Relaxed structures: Os(0001) on TaN(11−20) (ε-TaN structure)

The metal film is strained to fit the substrate, and the learned potential PET-MAD placed it. DFT then relaxed the substrate's upper half and the film's two nearest planes, with the rest of the film rigid.

The strained film alone (64 Os atoms), relaxed in r2SCAN+rVV10:
64
Lattice="-8.9876 2.9043 0 0 -11.617 0 0 0 28.6295" pbc="T T F"
Os -4.299 -8.087 16.642
Os -8.794 -6.636 16.641
Os -3.179 -5.551 16.641
Os -7.679 -4.103 16.641
Os -2.061 -3.009 16.64
Os -6.54 -1.548 16.642
Os -0.931 -0.464 16.642
Os -5.437 0.98 16.64
Os -2.497 -9.994 16.663
Os -6.984 -8.531 16.664
Os -1.363 -7.443 16.664
Os -5.86 -5.994 16.663
Os -0.244 -4.909 16.663
Os -4.738 -3.453 16.663
Os -3.611 -0.908 16.665
Os -8.111 0.537 16.663
Os -4.101 -9.615 18.732
Os -1.236 -9.019 18.73
Os -8.593 -8.161 18.731
Os -5.727 -7.565 18.73
Os -2.976 -7.073 18.732
Os -0.11 -6.476 18.732
Os -7.47 -5.621 18.733
Os -4.605 -5.024 18.73
Os -1.853 -4.531 18.731
Os -6.347 -3.08 18.731
Os -3.482 -2.483 18.73
Os -0.73 -1.991 18.733
Os -7.974 -1.032 18.73
Os -5.224 -0.537 18.732
Os -2.353 0.059 18.73
Os -6.855 1.509 18.729
Os -2.56 -10.042 20.875
Os -7.054 -8.59 20.875
Os -4.245 -8.045 20.875
Os -1.437 -7.501 20.875
Os -8.739 -6.593 20.875
Os -5.931 -6.049 20.875
Os -3.122 -5.504 20.875
Os -0.313 -4.959 20.875
Os -7.616 -4.052 20.875
Os -4.807 -3.507 20.875
Os -1.998 -2.963 20.875
Os -6.492 -1.511 20.875
Os -3.684 -0.966 20.875
Os -0.875 -0.422 20.875
Os -8.178 0.486 20.875
Os -5.369 1.031 20.875
Os -4.058 -9.558 23.031
Os -1.25 -9.013 23.031
Os -8.552 -8.106 23.031
Os -5.743 -7.561 23.031
Os -2.935 -7.017 23.031
Os -0.126 -6.472 23.031
Os -7.428 -5.564 23.031
Os -4.62 -5.02 23.031
Os -1.811 -4.475 23.031
Os -6.305 -3.023 23.031
Os -3.496 -2.479 23.031
Os -0.688 -1.934 23.031
Os -7.99 -1.027 23.031
Os -5.182 -0.482 23.031
Os -2.373 0.062 23.031
Os -6.867 1.515 23.031

The substrate's slab alone (48 N and 48 Ta atoms), relaxed in r2SCAN+rVV10:
96
Lattice="-8.9876 2.9043 0 0 -11.617 0 0 0 28.6295" pbc="T T F"
N -7.264 -8.713 5.5
N -1.728 -8.713 5.5
N -7.264 -5.809 5.5
N -1.728 -5.808 5.5
N -7.264 -2.905 5.5
N -1.728 -2.904 5.5
N -7.264 0 5.5
N -1.728 0 5.5
Ta -2.825 -10.165 6.363
Ta -6.167 -7.261 6.363
Ta -2.825 -7.261 6.363
Ta -6.167 -4.357 6.363
Ta -2.825 -4.356 6.363
Ta -6.167 -1.453 6.363
Ta -2.825 -1.452 6.363
Ta -6.167 1.452 6.363
N -4.496 -8.713 6.464
Ta -0.002 -8.713 6.491
N -4.496 -5.809 6.464
Ta -0.002 -5.808 6.491
N -4.496 -2.904 6.464
Ta -0.002 -2.904 6.491
N -4.496 0 6.464
Ta -0.002 0 6.491
Ta -4.494 -8.713 8.682
Ta -4.494 -5.809 8.682
Ta -4.494 -2.904 8.682
Ta -4.494 0 8.682
Ta -1.54 -10.165 8.845
Ta -7.449 -7.261 8.846
Ta -1.54 -7.261 8.845
Ta -7.449 -4.357 8.846
Ta -1.54 -4.357 8.845
Ta -7.449 -1.453 8.846
Ta -1.54 -1.453 8.845
Ta -7.449 1.452 8.846
N -0.001 -8.713 9.249
N -0.001 -5.809 9.249
N -0.001 -2.905 9.249
N -0.001 0 9.249
N -6.259 -8.713 9.819
N -2.729 -8.713 9.819
N -6.259 -5.808 9.819
N -2.729 -5.808 9.819
N -6.259 -2.904 9.819
N -2.729 -2.904 9.819
N -6.259 0 9.819
N -2.729 0 9.819
Ta 0.001 -8.713 11.341
Ta 0.001 -5.809 11.341
Ta 0.001 -2.904 11.341
Ta 0.001 0 11.341
Ta -2.999 -10.164 11.399
Ta -5.988 -7.261 11.399
Ta -2.999 -7.26 11.399
Ta -5.988 -4.356 11.399
Ta -2.999 -4.356 11.399
Ta -5.988 -1.452 11.399
Ta -2.999 -1.452 11.399
Ta -5.988 1.452 11.399
N -4.493 -8.713 12.217
N -4.493 -5.808 12.217
N -4.493 -2.904 12.217
N -4.493 0 12.217
N -7.247 -8.713 12.347
N -1.74 -8.713 12.346
N -7.247 -5.808 12.347
N -1.74 -5.808 12.346
N -7.247 -2.904 12.347
N -1.74 -2.904 12.346
N -7.247 0 12.347
N -1.74 0 12.346
Ta -4.493 -10.164 14.007
Ta -1.529 -10.165 13.951
Ta -7.457 -7.26 13.951
Ta -4.493 -7.26 14.007
Ta -1.529 -7.26 13.951
Ta -7.457 -4.356 13.951
Ta -4.493 -4.356 14.007
Ta -1.529 -4.356 13.951
Ta -7.457 -1.452 13.951
Ta -4.493 -1.451 14.007
Ta -1.529 -1.452 13.951
Ta -7.457 1.452 13.951
N 0.001 -8.712 14.488
N 0.001 -5.808 14.488
N 0.001 -2.904 14.488
N 0.001 0 14.488
N -5.984 -8.712 14.607
N -3.002 -8.712 14.607
N -5.984 -5.808 14.607
N -3.002 -5.808 14.607
N -5.984 -2.904 14.607
N -3.002 -2.904 14.607
N -5.984 0.001 14.607
N -3.002 0.001 14.607

The strained film alone (64 Os atoms), relaxed in r2SCAN+rVV10:
64
Lattice="-8.9876 2.9043 0 0 -11.617 0 0 0 28.6295" pbc="T T F"
Os -2.435 -9.967 16.996
Os -6.929 -8.515 16.996
Os -4.12 -7.97 16.996
Os -1.312 -7.426 16.996
Os -8.614 -6.518 16.996
Os -5.805 -5.974 16.996
Os -2.997 -5.429 16.996
Os -0.188 -4.885 16.996
Os -7.491 -3.977 16.996
Os -4.682 -3.433 16.996
Os -1.873 -2.888 16.996
Os -6.367 -1.436 16.996
Os -3.559 -0.891 16.996
Os -0.75 -0.347 16.996
Os -8.052 0.561 16.996
Os -5.244 1.105 16.996
Os -3.957 -9.519 19.073
Os -1.149 -8.975 19.073
Os -8.451 -8.067 19.073
Os -5.642 -7.523 19.073
Os -2.834 -6.978 19.073
Os -0.025 -6.434 19.073
Os -7.328 -5.526 19.073
Os -4.519 -4.981 19.073
Os -1.71 -4.437 19.073
Os -6.204 -2.985 19.073
Os -3.396 -2.44 19.073
Os -0.587 -1.896 19.073
Os -7.889 -0.988 19.073
Os -5.081 -0.444 19.073
Os -2.272 0.101 19.073
Os -6.766 1.553 19.073
Os -2.438 -9.965 21.213
Os -6.932 -8.513 21.213
Os -4.124 -7.969 21.213
Os -1.315 -7.424 21.213
Os -8.617 -6.517 21.213
Os -5.809 -5.972 21.213
Os -3 -5.428 21.213
Os -0.192 -4.883 21.213
Os -7.494 -3.975 21.213
Os -4.685 -3.431 21.213
Os -1.877 -2.886 21.213
Os -6.371 -1.434 21.213
Os -3.562 -0.89 21.213
Os -0.753 -0.345 21.213
Os -8.056 0.562 21.213
Os -5.247 1.107 21.213
Os -3.936 -9.481 23.369
Os -1.128 -8.937 23.369
Os -8.43 -8.029 23.369
Os -5.622 -7.485 23.369
Os -2.813 -6.94 23.369
Os -0.004 -6.396 23.369
Os -7.307 -5.488 23.369
Os -4.498 -4.943 23.369
Os -1.69 -4.399 23.369
Os -6.183 -2.947 23.369
Os -3.375 -2.402 23.369
Os -0.566 -1.858 23.369
Os -7.869 -0.95 23.369
Os -5.06 -0.406 23.369
Os -2.251 0.139 23.369
Os -6.745 1.591 23.369
